Relaxed crystal structures

Mg7Be8InS16 (P-4), relaxed in r2SCANh:
{"group": "P-4", "cell": {"a": 10.817, "c": 10.071}, "sites": [["In", "1a", 0, 0, 0], ["In", "1c", 0.5, 0.5, 0], ["Mg", "2g", 0, 0.5, 0.0021], ["Mg", "4h", 0.2472, 0.2487, 0.4956], ["Mg", "4h", -0.001, 0.2486, 0.25], ["Mg", "4h", 0.5026, 0.2449, 0.2549], ["Be", "1b", 0, 0, 0.5], ["Be", "1d", 0.5, 0.5, 0.5], ["Be", "2g", 0, 0.5, 0.4936], ["Be", "4h", 0.2532, 0.2521, 0.0022], ["Be", "4h", 0.2552, 0.0028, 0.2534], ["Be", "4h", 0.2492, 0.5049, 0.2539], ["S", "4h", 0.1706, 0.1442, 0.146], ["S", "4h", 0.649, 0.1248, 0.1227], ["S", "4h", 0.151, 0.6256, 0.1247], ["S", "4h", 0.6458, 0.623, 0.1307], ["S", "4h", 0.3967, 0.3747, 0.6223], ["S", "4h", 0.9014, 0.3789, 0.6182], ["S", "4h", 0.4006, 0.8752, 0.628], ["S", "4h", 0.9008, 0.8736, 0.6254]]}

Mg7Be8InS16 (P1), relaxed in r2SCANh:
{"group": "P1", "cell": {"a": 10.768, "b": 10.813, "c": 10.091, "alpha": 90.33, "beta": 90.44, "gamma": 90.59}, "sites": [["In", "1a", -0.0301, -0.0185, -0.0362], ["In", "1a", 0.4939, 0.4972, 0.0032], ["Mg", "1a", -0.0005, 0.5, 0.0008], ["Mg", "1a", 0.5005, -0.0005, -0.0031], ["Mg", "1a", 0.2457, 0.2478, 0.4968], ["Mg", "1a", 0.7519, 0.7529, 0.4944], ["Mg", "1a", 0.2506, 0.7518, 0.5004], ["Mg", "1a", 0.7505, 0.2473, 0.5051], ["Mg", "1a", -0.003, 0.2432, 0.2425], ["Mg", "1a", 0.0037, 0.7478, 0.2531], ["Mg", "1a", 0.2487, -0.0003, 0.7489], ["Mg", "1a", 0.7602, 0.0026, 0.7574], ["Mg", "1a", 0.5031, 0.2428, 0.2535], ["Mg", "1a", 0.4968, 0.754, 0.255], ["Mg", "1a", 0.2473, 0.4987, 0.7427], ["Mg", "1a", 0.7549, 0.502, 0.7459], ["Be", "1a", -0.0001, 0, 0.5008], ["Be", "1a", 0.5003, 0.4991, 0.4999], ["Be", "1a", 0.0003, 0.4998, 0.4908], ["Be", "1a", 0.4972, 0.0013, 0.5042], ["Be", "1a", 0.2449, 0.2443, -0.0027], ["Be", "1a", 0.7485, 0.7493, 0.0043], ["Be", "1a", 0.2544, 0.7455, 0.0003], ["Be", "1a", 0.7462, 0.2602, -0.0008], ["Be", "1a", 0.2472, 0.0003, 0.2457], ["Be", "1a", 0.7462, -0.0017, 0.2556], ["Be", "1a", 0.0047, 0.7453, 0.746], ["Be", "1a", -0.0018, 0.2627, 0.745], ["Be", "1a", 0.2481, 0.5, 0.2533], ["Be", "1a", 0.75, 0.496, 0.2554], ["Be", "1a", 0.507, 0.7515, 0.7468], ["Be", "1a", 0.4949, 0.2485, 0.7461], ["S", "1a", 0.1455, 0.1201, 0.1183], ["S", "1a", 0.835, 0.8565, 0.1529], ["S", "1a", 0.1469, 0.8302, 0.8596], ["S", "1a", 0.8526, 0.1912, 0.8513], ["S", "1a", 0.6512, 0.125, 0.1221], ["S", "1a", 0.3522, 0.8747, 0.1235], ["S", "1a", 0.1269, 0.3547, 0.8754], ["S", "1a", 0.8763, 0.6504, 0.8781], ["S", "1a", 0.1523, 0.6236, 0.1261], ["S", "1a", 0.8486, 0.378, 0.1271], ["S", "1a", 0.6281, 0.8505, 0.8766], ["S", "1a", 0.3741, 0.1497, 0.875], ["S", "1a", 0.6446, 0.623, 0.1317], ["S", "1a", 0.348, 0.3687, 0.1317], ["S", "1a", 0.6189, 0.3571, 0.8714], ["S", "1a", 0.3778, 0.6463, 0.8711], ["S", "1a", 0.397, 0.374, 0.6219], ["S", "1a", 0.6039, 0.6259, 0.6226], ["S", "1a", 0.375, 0.6004, 0.3765], ["S", "1a", 0.6246, 0.3962, 0.3778], ["S", "1a", 0.9021, 0.3826, 0.6151], ["S", "1a", 0.1011, 0.6223, 0.6168], ["S", "1a", 0.3724, 0.0998, 0.3755], ["S", "1a", 0.6196, 0.9031, 0.3812], ["S", "1a", 0.4007, 0.8748, 0.6275], ["S", "1a", 0.5995, 0.1238, 0.6293], ["S", "1a", 0.8748, 0.6, 0.3733], ["S", "1a", 0.1232, 0.3956, 0.3689], ["S", "1a", 0.902, 0.8734, 0.6243], ["S", "1a", 0.0984, 0.1271, 0.6284], ["S", "1a", 0.874, 0.1004, 0.3771], ["S", "1a", 0.1265, 0.9006, 0.3758]]}

TlMg7Be8S16 (P-4), relaxed in r2SCANh:
{"group": "P-4", "cell": {"a": 10.832, "c": 10.075}, "sites": [["Tl", "1a", 0, 0, 0], ["Tl", "1c", 0.5, 0.5, 0], ["Mg", "2g", 0, 0.5, 0.0019], ["Mg", "4h", 0.2476, 0.2489, 0.4951], ["Mg", "4h", -0.0017, 0.2497, 0.2513], ["Mg", "4h", 0.5034, 0.2447, 0.2552], ["Be", "1b", 0, 0, 0.5], ["Be", "1d", 0.5, 0.5, 0.5], ["Be", "2g", 0, 0.5, 0.4945], ["Be", "4h", 0.2521, 0.2515, 0.0029], ["Be", "4h", 0.255, 0.0028, 0.2539], ["Be", "4h", 0.2485, 0.5046, 0.2542], ["S", "4h", 0.17, 0.1449, 0.1484], ["S", "4h", 0.6495, 0.1245, 0.1226], ["S", "4h", 0.151, 0.6256, 0.1243], ["S", "4h", 0.6491, 0.6262, 0.1337], ["S", "4h", 0.397, 0.3745, 0.6224], ["S", "4h", 0.9015, 0.379, 0.6184], ["S", "4h", 0.4011, 0.8756, 0.627], ["S", "4h", 0.9005, 0.8735, 0.6249]]}

Tl2Mg15Be15S32 (P-4), relaxed in r2SCANh:
{"group": "P-4", "cell": {"a": 10.886, "c": 10.104}, "sites": [["Tl", "1a", 0, 0, 0], ["Tl", "1d", 0.5, 0.5, 0.5], ["Mg", "1c", 0.5, 0.5, 0], ["Mg", "2g", 0, 0.5, 0.0001], ["Mg", "4h", 0.2392, 0.2423, 0.4857], ["Mg", "4h", -0.0035, 0.2502, 0.2489], ["Mg", "4h", 0.4985, 0.2399, 0.241], ["Be", "1b", 0, 0, 0.5], ["Be", "2g", 0, 0.5, 0.4935], ["Be", "4h", 0.2534, 0.2546, 0.0107], ["Be", "4h", 0.2548, 0.0024, 0.2531], ["Be", "4h", 0.2433, 0.5036, 0.2424], ["S", "4h", 0.1694, 0.1452, 0.1522], ["S", "4h", 0.6519, 0.1229, 0.1187], ["S", "4h", 0.1488, 0.6272, 0.1168], ["S", "4h", 0.6443, 0.6175, 0.1293], ["S", "4h", 0.3761, 0.3566, 0.6403], ["S", "4h", 0.9021, 0.3806, 0.62], ["S", "4h", 0.4027, 0.8765, 0.6303], ["S", "4h", 0.9014, 0.8745, 0.625]]}

Tl2Mg15Be15S32 (P2), no spin, relaxed in r2SCANh:
{"group": "P112", "cell": {"a": 10.861, "b": 10.845, "c": 10.188, "gamma": 89.49}, "sites": [["Tl", "1a", 0, 0, 0.0336], ["Tl", "1c", 0, 0.5, 0.4979], ["Mg", "1d", 0.5, 0.5, -0.0083], ["Mg", "1c", 0, 0.5, 0.0028], ["Mg", "1b", 0.5, 0, -0.0002], ["Mg", "2e", 0.2546, 0.2433, 0.5028], ["Mg", "2e", 0.2564, 0.7588, 0.4986], ["Mg", "2e", 0.0005, 0.2369, 0.2383], ["Mg", "2e", 0.2487, 0.003, 0.7538], ["Mg", "2e", 0.4973, 0.2508, 0.2499], ["Mg", "2e", 0.2568, 0.4957, 0.7603], ["Be", "1a", 0, 0, 0.4998], ["Be", "1d", 0.5, 0.5, 0.4999], ["Be", "1b", 0.5, 0, 0.5091], ["Be", "2e", 0.2612, 0.2559, 0.003], ["Be", "2e", 0.2532, 0.7498, -0.0019], ["Be", "2e", 0.2618, 0.0037, 0.2537], ["Be", "2e", -0.0014, 0.2436, 0.7589], ["Be", "2e", 0.2586, 0.5049, 0.2421], ["Be", "2e", 0.5007, 0.2491, 0.7496], ["S", "2e", 0.1857, 0.1475, 0.1465], ["S", "2e", 0.1358, 0.8452, 0.8683], ["S", "2e", 0.646, 0.1258, 0.1254], ["S", "2e", 0.1247, 0.3496, 0.8782], ["S", "2e", 0.1495, 0.6276, 0.1243], ["S", "2e", 0.6231, 0.8489, 0.8738], ["S", "2e", 0.6397, 0.615, 0.1202], ["S", "2e", 0.6216, 0.3503, 0.8741], ["S", "2e", 0.3991, 0.3749, 0.6242], ["S", "2e", 0.3748, 0.6027, 0.3762], ["S", "2e", 0.8808, 0.36, 0.6437], ["S", "2e", 0.1421, 0.382, 0.3526], ["S", "2e", 0.383, 0.0992, 0.3831], ["S", "2e", 0.3989, 0.878, 0.63], ["S", "2e", 0.901, 0.8738, 0.6255], ["S", "2e", 0.8735, 0.0976, 0.3726]]}

Mg7Be8GaS16 (P2), relaxed in r2SCANh:
{"group": "P2", "cell": {"a": 10.729, "b": 10.086, "c": 10.74, "beta": 90.59}, "sites": [["Mg", "1a", 0, 0, 0], ["Mg", "1d", 0.5, 0.005, 0.5], ["Mg", "2e", 0.001, 0.7574, 0.2546], ["Mg", "2e", 0.2464, 0.2505, 0.4966], ["Mg", "2e", 0.246, 0.5037, 0.7476], ["Mg", "2e", 0.2477, 0.255, 0.9999], ["Mg", "2e", 0.2496, 0.5021, 0.2522], ["Mg", "2e", 0.4989, 0.7502, 0.2524], ["Be", "1a", 0, 0.512, 0], ["Be", "1b", 0, 0.5005, 0.5], ["Be", "1c", 0.5, 0.502, 0], ["Be", "1d", 0.5, 0.4986, 0.5], ["Be", "2e", 0.0053, 0.2541, 0.2422], ["Be", "2e", 0.2508, 0.0044, 0.75], ["Be", "2e", 0.2514, 0.75, 0.0028], ["Be", "2e", 0.2511, 0.7529, 0.5021], ["Be", "2e", 0.2567, 0.9996, 0.2414], ["Be", "2e", 0.4933, 0.2544, 0.7511], ["Ga", "1b", 0, 0.0358, 0.5], ["Ga", "1c", 0.5, 0.0011, 0], ["S", "2e", 0.0976, 0.3726, 0.6259], ["S", "2e", 0.1003, 0.3854, 0.1203], ["S", "2e", 0.1246, 0.1258, 0.8527], ["S", "2e", 0.1255, 0.6269, 0.4011], ["S", "2e", 0.1256, 0.6331, 0.8967], ["S", "2e", 0.1484, 0.1418, 0.3216], ["S", "2e", 0.1515, 0.8744, 0.1234], ["S", "2e", 0.1574, 0.8734, 0.6308], ["S", "2e", 0.3524, 0.8778, 0.3743], ["S", "2e", 0.3595, 0.8802, 0.8816], ["S", "2e", 0.3733, 0.1282, 0.6491], ["S", "2e", 0.3758, 0.624, 0.5999], ["S", "2e", 0.3758, 0.625, 0.102], ["S", "2e", 0.3865, 0.1224, 0.1375], ["S", "2e", 0.3961, 0.3793, 0.8751], ["S", "2e", 0.4008, 0.3741, 0.3733]]}

Mg7Be8InS16 (P2), relaxed in r2SCANh:
{"group": "P2", "cell": {"a": 10.802, "b": 10.077, "c": 10.816, "beta": 90.58}, "sites": [["Mg", "1a", 0, 0, 0], ["Mg", "1d", 0.5, 0.0044, 0.5], ["Mg", "2e", 0.0027, 0.7536, 0.2525], ["Mg", "2e", 0.2471, 0.2516, 0.4985], ["Mg", "2e", 0.2465, 0.5056, 0.7477], ["Mg", "2e", 0.2457, 0.2567, 0.9982], ["Mg", "2e", 0.2498, 0.4982, 0.252], ["Mg", "2e", 0.4972, 0.7469, 0.2553], ["Be", "1a", 0, 0.5107, 0], ["Be", "1b", 0, 0.5002, 0.5], ["Be", "1c", 0.5, 0.5015, 0], ["Be", "1d", 0.5, 0.4976, 0.5], ["Be", "2e", 0.0041, 0.2557, 0.2418], ["Be", "2e", 0.2494, 0, 0.7486], ["Be", "2e", 0.249, 0.7473, 0.0026], ["Be", "2e", 0.252, 0.7496, 0.5014], ["Be", "2e", 0.2549, 1.0024, 0.2433], ["Be", "2e", 0.4934, 0.2553, 0.7489], ["In", "1b", 0, 0.033, 0.5], ["In", "1c", 0.5, -0.0018, 0], ["S", "2e", 0.0983, 0.3742, 0.6266], ["S", "2e", 0.0991, 0.3855, 0.1195], ["S", "2e", 0.1246, 0.1243, 0.8516], ["S", "2e", 0.1263, 0.6248, 0.4003], ["S", "2e", 0.1241, 0.6306, 0.8981], ["S", "2e", 0.1509, 0.1502, 0.3194], ["S", "2e", 0.1519, 0.8755, 0.1238], ["S", "2e", 0.1593, 0.8635, 0.6341], ["S", "2e", 0.3511, 0.8783, 0.3747], ["S", "2e", 0.352, 0.8697, 0.8737], ["S", "2e", 0.3727, 0.126, 0.6495], ["S", "2e", 0.3767, 0.622, 0.5985], ["S", "2e", 0.3751, 0.6241, 0.1022], ["S", "2e", 0.38, 0.1305, 0.1444], ["S", "2e", 0.3961, 0.3792, 0.8744], ["S", "2e", 0.4018, 0.3742, 0.3748]]}
